Relaxed structures: P4/nmm LaOBr(001) on Fd-3m CoCr2O4(100)

2 cells of LaOBr(001) on 1 of CoCr2O4(100), with [1-10] along [011]; the film is strained by +0.2% and +0.2% in the plane and +0.0% along its normal. The learned potential PET-MAD placed the film on the substrate, for up to three pairs of terminations. DFT then relaxed up to 6 Å on each side of the interface, with the rest of the substrate held and the rest of the film rigid, and the same atoms of each slab alone.

The interface (12 Br, 9 Co, 18 Cr, 12 La and 48 O atoms), relaxed in r2SCAN+rVV10:
99
Lattice="5.8707 0 0 0 5.8707 0 0 0 53.76" pbc="T T F"
O 4.264 0.396 6.655
O 1.461 2.316 7.043
Cr 2.861 1.28 7.125
Co 5.339 0.039 8.125
Cr 1.395 2.934 8.847
O 2.88 4.177 8.977
O 2.974 1.539 9.059
O 5.774 4.269 9.07
O 5.75 1.637 9.206
Cr 4.267 2.959 9.295
Co 2.92 5.746 10.134
O 1.301 2.946 11.015
Cr 0.012 1.48 11.169
O 4.528 2.964 11.173
Cr 0.025 4.402 11.171
O 1.327 5.868 11.258
O 4.547 5.855 11.257
Co 2.854 2.935 12.209
Cr 1.468 0 13.247
Cr 4.403 0 13.247
O 0 1.339 13.156
O 0 4.532 13.156
O 2.935 1.339 13.338
O 2.935 4.532 13.338
Co 0 2.935 14.285
O 1.596 0 15.232
O 4.275 0 15.232
Cr 2.935 1.468 15.323
Cr 2.935 4.403 15.323
O 1.596 2.935 15.414
O 4.275 2.935 15.414
Co 0 0 16.361
O 2.935 1.596 17.308
O 2.935 4.275 17.308
Cr 1.468 2.935 17.398
Cr 4.403 2.935 17.398
O 0 1.596 17.489
O 0 4.275 17.489
Co 2.935 0 18.436
O 1.339 2.935 19.383
O 4.532 2.935 19.383
Cr 0 1.468 19.474
Cr 0 4.403 19.474
O 1.339 0 19.565
O 4.532 0 19.565
Co 2.934 2.921 20.54
O 5.857 1.318 21.44
O 5.862 4.547 21.444
Cr 1.455 0.005 21.559
Cr 4.38 5.87 21.563
O 2.906 1.321 21.672
O 2.904 4.535 21.687
Co 0.084 2.927 22.515
O 4.241 2.978 23.495
O 4.257 5.852 23.535
O 1.578 0.004 23.574
Cr 2.871 4.38 23.64
Cr 2.914 1.499 23.701
O 1.601 2.925 23.678
Co 5.848 5.544 24.596
Cr 5.087 2.517 25.121
O 3.547 1.666 25.564
O 5.664 4.095 25.746
Br 2.836 4.495 26.478
Br 0.429 1.186 26.746
La 3.192 1.351 28.125
La 0.207 4.262 28.189
O 4.617 2.8 29.334
O 1.696 2.799 29.351
O 4.614 5.746 29.354
O 1.692 5.751 29.374
La 0.231 1.332 30.558
La 3.141 4.282 30.551
Br 3.151 1.339 32.044
Br 0.216 4.275 32.044
Br 0.215 1.338 34.071
Br 3.15 4.273 34.071
La 3.15 1.339 35.566
La 0.214 4.274 35.566
O 1.683 2.808 36.758
O 4.616 2.807 36.758
O 1.681 5.742 36.758
O 4.619 5.743 36.758
La 0.215 1.341 37.95
La 3.151 4.277 37.95
Br 3.151 1.339 39.445
Br 0.216 4.275 39.445
Br 0.215 1.338 41.472
Br 3.15 4.273 41.472
La 3.151 1.341 42.959
La 0.216 4.276 42.959
O 1.688 2.807 44.159
O 4.623 2.809 44.156
O 1.687 5.745 44.156
O 4.623 5.742 44.159
La 0.22 1.343 45.349
La 3.155 4.279 45.349
Br 3.153 1.337 46.936
Br 0.217 4.273 46.936

The strained slab of P4/nmm LaOBr(001) alone (12 Br, 12 La and 12 O atoms), relaxed in r2SCAN+rVV10:
36
Lattice="5.8707 0 0 0 5.8707 0 0 0 33.6" pbc="T T F"
Br 0.179 1.34 6.631
Br 3.114 4.276 6.632
La 3.116 1.343 8.215
La 0.18 4.278 8.215
O 1.647 2.809 9.404
O 4.583 2.809 9.404
O 1.648 5.744 9.404
O 4.583 5.745 9.404
La 0.179 1.342 10.594
La 3.114 4.277 10.594
Br 3.115 1.34 12.088
Br 0.179 4.276 12.088
Br 0.178 1.339 14.115
Br 3.114 4.274 14.115
La 3.113 1.34 15.609
La 0.178 4.275 15.609
O 1.647 2.809 16.802
O 4.579 2.808 16.801
O 1.644 5.743 16.801
O 4.582 5.744 16.802
La 0.179 1.342 17.994
La 3.114 4.278 17.994
Br 3.115 1.34 19.488
Br 0.179 4.276 19.488
Br 0.178 1.339 21.515
Br 3.114 4.274 21.515
La 3.115 1.342 23.003
La 0.179 4.277 23.003
O 1.651 2.808 24.202
O 4.586 2.81 24.2
O 1.651 5.746 24.2
O 4.586 5.743 24.202
La 0.183 1.344 25.392
La 3.118 4.28 25.392
Br 3.116 1.339 26.98
Br 0.181 4.274 26.98

The interface (12 Br, 9 Co, 18 Cr, 12 La and 48 O atoms), relaxed in r2SCAN+rVV10:
99
Lattice="5.8707 0 0 0 5.8707 0 0 0 53.76" pbc="T T F"
O 4.358 5.596 6.738
O 1.274 0.943 6.761
Cr 2.889 0.494 7.104
Co 5.846 0.055 7.796
O 2.992 1.593 8.852
O 2.875 4.175 8.903
Cr 1.483 2.883 9.048
O 0.007 4.242 9.029
O 5.824 1.663 9.111
Cr 4.352 2.994 9.102
Co 2.94 5.802 10.035
O 1.328 2.924 11.011
O 4.535 2.963 11.036
Cr 5.854 1.473 11.089
Cr 0.02 4.411 11.07
O 1.333 0.003 11.167
O 4.54 5.866 11.171
Co 2.923 2.937 12.146
O 0 1.339 13.072
O 0 4.532 13.072
Cr 1.468 0 13.163
Cr 4.403 0 13.163
O 2.935 1.339 13.254
O 2.935 4.532 13.254
Co 0 2.935 14.201
O 1.596 0 15.148
O 4.275 0 15.148
Cr 2.935 1.468 15.239
Cr 2.935 4.403 15.239
O 1.596 2.935 15.329
O 4.275 2.935 15.329
Co 0 0 16.276
O 2.935 1.596 17.223
O 2.935 4.275 17.223
Cr 1.468 2.935 17.314
Cr 4.403 2.935 17.314
O 0 1.596 17.405
O 0 4.275 17.405
Co 2.935 0 18.352
O 1.339 2.935 19.299
O 4.532 2.935 19.299
Cr 0 1.468 19.39
Cr 0 4.403 19.39
O 1.339 0 19.481
O 4.532 0 19.481
Co 2.934 2.949 20.458
O 5.863 1.325 21.358
O 5.858 4.552 21.354
Cr 4.382 0.002 21.478
Cr 1.456 5.866 21.475
O 2.904 1.335 21.6
O 2.908 4.551 21.585
Co 0.086 2.944 22.432
O 4.258 0.021 23.447
O 4.242 2.892 23.406
O 1.58 5.867 23.488
Cr 2.873 1.491 23.555
O 1.604 2.947 23.592
Cr 2.917 4.372 23.615
Co 5.849 0.325 24.509
Cr 5.094 3.357 25.029
O 3.554 4.209 25.475
O 5.672 1.778 25.653
Br 2.841 1.376 26.376
Br 0.437 4.686 26.652
La 3.202 4.524 28.027
La 0.217 1.612 28.092
O 4.627 3.075 29.236
O 1.703 0.125 29.275
O 4.624 0.129 29.256
O 1.706 3.076 29.253
La 3.152 1.594 30.453
La 0.241 4.543 30.459
Br 0.226 1.601 31.945
Br 3.161 4.536 31.945
Br 3.161 1.599 33.972
Br 0.225 4.535 33.972
La 0.225 1.6 35.466
La 3.16 4.536 35.466
O 1.694 0.134 36.659
O 4.626 0.133 36.658
O 1.691 3.068 36.658
O 4.629 3.069 36.659
La 3.161 1.603 37.851
La 0.226 4.538 37.851
Br 0.226 1.601 39.346
Br 3.161 4.536 39.346
Br 3.161 1.599 41.373
Br 0.225 4.535 41.373
La 0.226 1.602 42.86
La 3.162 4.538 42.86
O 1.698 0.133 44.06
O 4.633 0.135 44.057
O 1.698 3.071 44.057
O 4.633 3.068 44.06
La 3.165 1.605 45.249
La 0.23 4.54 45.249
Br 0.228 1.599 46.837
Br 3.163 4.534 46.837
